Relaxed crystal structures

Ba3Ir4Ge16 (I4/mmm), relaxed in r2SCAN+rVV10:
{"group": "I4/mmm", "cell": {"a": 6.537, "c": 22.254}, "sites": [["Ba", "2a", 0, 0, 0], ["Ba", "4d", 0, 0.5, 0.25], ["Ir", "8g", 0, 0.5, 0.0894], ["Ge", "4e", 0, 0, 0.1969], ["Ge", "4e", 0, 0, 0.3085], ["Ge", "8j", 0.227, 0.5, 0], ["Ge", "16m", 0.2433, 0.2433, 0.1304]]}

CsIr2P2 (I4/mmm), relaxed in r2SCAN+rVV10:
{"group": "I4/mmm", "cell": {"a": 3.931, "c": 14.258}, "sites": [["Cs", "2a", 0, 0, 0], ["Ir", "4d", 0, 0.5, 0.25], ["P", "4e", 0, 0, 0.3389]]}

CsIr2As2 (I4/mmm), relaxed in r2SCAN+rVV10:
{"group": "I4/mmm", "cell": {"a": 4.017, "c": 14.587}, "sites": [["Cs", "2a", 0, 0, 0], ["Ir", "4d", 0, 0.5, 0.25], ["As", "4e", 0, 0, 0.3447]]}

Cs2Ir2P2Cl (I4/mmm), relaxed in r2SCAN+rVV10:
{"group": "I4/mmm", "cell": {"a": 3.945, "c": 22.59}, "sites": [["Cs", "4e", 0, 0, 0.0919], ["Ir", "4d", 0, 0.5, 0.25], ["P", "4e", 0, 0, 0.3059], ["Cl", "2b", 0, 0, 0.5]]}

Cs3Ir4P4 (I4/mmm), relaxed in r2SCAN+rVV10:
{"group": "I4/mmm", "cell": {"a": 3.945, "c": 38.332}, "sites": [["Cs", "2a", 0, 0, 0], ["Cs", "4e", 0, 0, 0.3192], ["Ir", "8g", 0, 0.5, 0.0928], ["P", "4e", 0, 0, 0.4402], ["P", "4e", 0, 0, 0.1259]]}

K3Ir4P4 (I4/mmm), relaxed in r2SCAN+rVV10:
{"group": "I4/mmm", "cell": {"a": 3.927, "c": 33.607}, "sites": [["K", "2a", 0, 0, 0], ["K", "4e", 0, 0, 0.3133], ["Ir", "8g", 0, 0.5, 0.0958], ["P", "4e", 0, 0, 0.4422], ["P", "4e", 0, 0, 0.134]]}

Sr5Ir4As4Cl2F4 (I4/mmm), relaxed in r2SCAN+rVV10:
{"group": "I4/mmm", "cell": {"a": 4.059, "c": 43.419}, "sites": [["Sr", "2a", 0, 0, 0], ["Sr", "4e", 0, 0, 0.3629], ["Sr", "4e", 0, 0, 0.2018], ["Ir", "8g", 0, 0.5, 0.0694], ["As", "4e", 0, 0, 0.4628], ["As", "4e", 0, 0, 0.1015], ["F", "8g", 0, 0.5, 0.1693], ["Cl", "4e", 0, 0, 0.2733]]}

Sr5Ir4As4Br2F4 (I4/mmm), relaxed in r2SCAN+rVV10:
{"group": "I4/mmm", "cell": {"a": 4.072, "c": 44.636}, "sites": [["Sr", "2a", 0, 0, 0], ["Sr", "4e", 0, 0, 0.3671], ["Sr", "4e", 0, 0, 0.1957], ["Ir", "8g", 0, 0.5, 0.0674], ["As", "4e", 0, 0, 0.4639], ["As", "4e", 0, 0, 0.0985], ["F", "8g", 0, 0.5, 0.1642], ["Br", "4e", 0, 0, 0.2755]]}

SrIr2As2 (I4/mmm), relaxed in r2SCAN+rVV10:
{"group": "I4/mmm", "cell": {"a": 4.043, "c": 12.173}, "sites": [["Sr", "2a", 0, 0, 0], ["Ir", "4d", 0, 0.5, 0.25], ["As", "4e", 0, 0, 0.3645]]}

Sr5Ir4As4Br2F4 (I4/mmm), relaxed in r2SCAN:
{"group": "I4/mmm", "cell": {"a": 4.085, "c": 45.379}, "sites": [["Sr", "2a", 0, 0, 0], ["Sr", "4e", 0, 0, 0.3678], ["Sr", "4e", 0, 0, 0.1943], ["Ir", "8g", 0, 0.5, 0.0671], ["As", "4e", 0, 0, 0.4636], ["As", "4e", 0, 0, 0.0976], ["F", "8g", 0, 0.5, 0.1631], ["Br", "4e", 0, 0, 0.2767]]}

Ba5Ir4As4Br2F4 (I4/mmm), relaxed in r2SCAN+rVV10:
{"group": "I4/mmm", "cell": {"a": 4.146, "c": 47.913}, "sites": [["Ba", "2a", 0, 0, 0], ["Ba", "4e", 0, 0, 0.3695], ["Ba", "4e", 0, 0, 0.1967], ["Ir", "8g", 0, 0.5, 0.0658], ["As", "4e", 0, 0, 0.4624], ["As", "4e", 0, 0, 0.0941], ["F", "8g", 0, 0.5, 0.1636], ["Br", "4e", 0, 0, 0.2739]]}

Sr5Ir4As4Br2F4 (P4/nmm), relaxed in r2SCAN+rVV10:
{"group": "P4/nmm", "origin": 2, "cell": {"a": 4.075, "c": 44.634}, "sites": [["Sr", "2c", 0.25, 0.25, 0.0312], ["Sr", "2c", 0.25, 0.25, 0.8358], ["Sr", "2c", 0.25, 0.25, 0.2972], ["Sr", "2c", 0.25, 0.25, 0.6401], ["Sr", "2c", 0.25, 0.25, 0.4685], ["Ir", "4f", 0.75, 0.25, 0.0967], ["Ir", "4f", 0.75, 0.25, 0.2317], ["As", "2c", 0.25, 0.25, 0.9344], ["As", "2c", 0.25, 0.25, 0.1279], ["As", "2c", 0.25, 0.25, 0.2005], ["As", "2c", 0.25, 0.25, 0.7373], ["F", "2a", 0.75, 0.25, 0], ["F", "2b", 0.75, 0.25, 0.5], ["F", "4f", 0.75, 0.25, 0.3284], ["Br", "2c", 0.25, 0.25, 0.3886], ["Br", "2c", 0.25, 0.25, 0.5603]]}

Sr5Ir4As4Br2F4 (I4mm), relaxed in r2SCAN+rVV10:
{"group": "I4mm", "cell": {"a": 4.262, "c": 40.886}, "sites": [["Sr", "2a", 0, 0, 0], ["Sr", "2a", 0, 0, 0.3677], ["Sr", "2a", 0, 0, 0.6291], ["Sr", "2a", 0, 0, 0.1933], ["Sr", "2a", 0, 0, 0.8036], ["Ir", "4b", 0, 0.5, 0.9363], ["Ir", "2a", 0, 0, 0.5313], ["Ir", "2a", 0, 0, 0.0869], ["As", "4b", 0, 0.5, 0.0611], ["As", "2a", 0, 0, 0.4714], ["As", "2a", 0, 0, 0.9051], ["F", "4b", 0, 0.5, 0.1614], ["F", "4b", 0, 0.5, 0.8365], ["Br", "2a", 0, 0, 0.2753], ["Br", "2a", 0, 0, 0.7231]]}
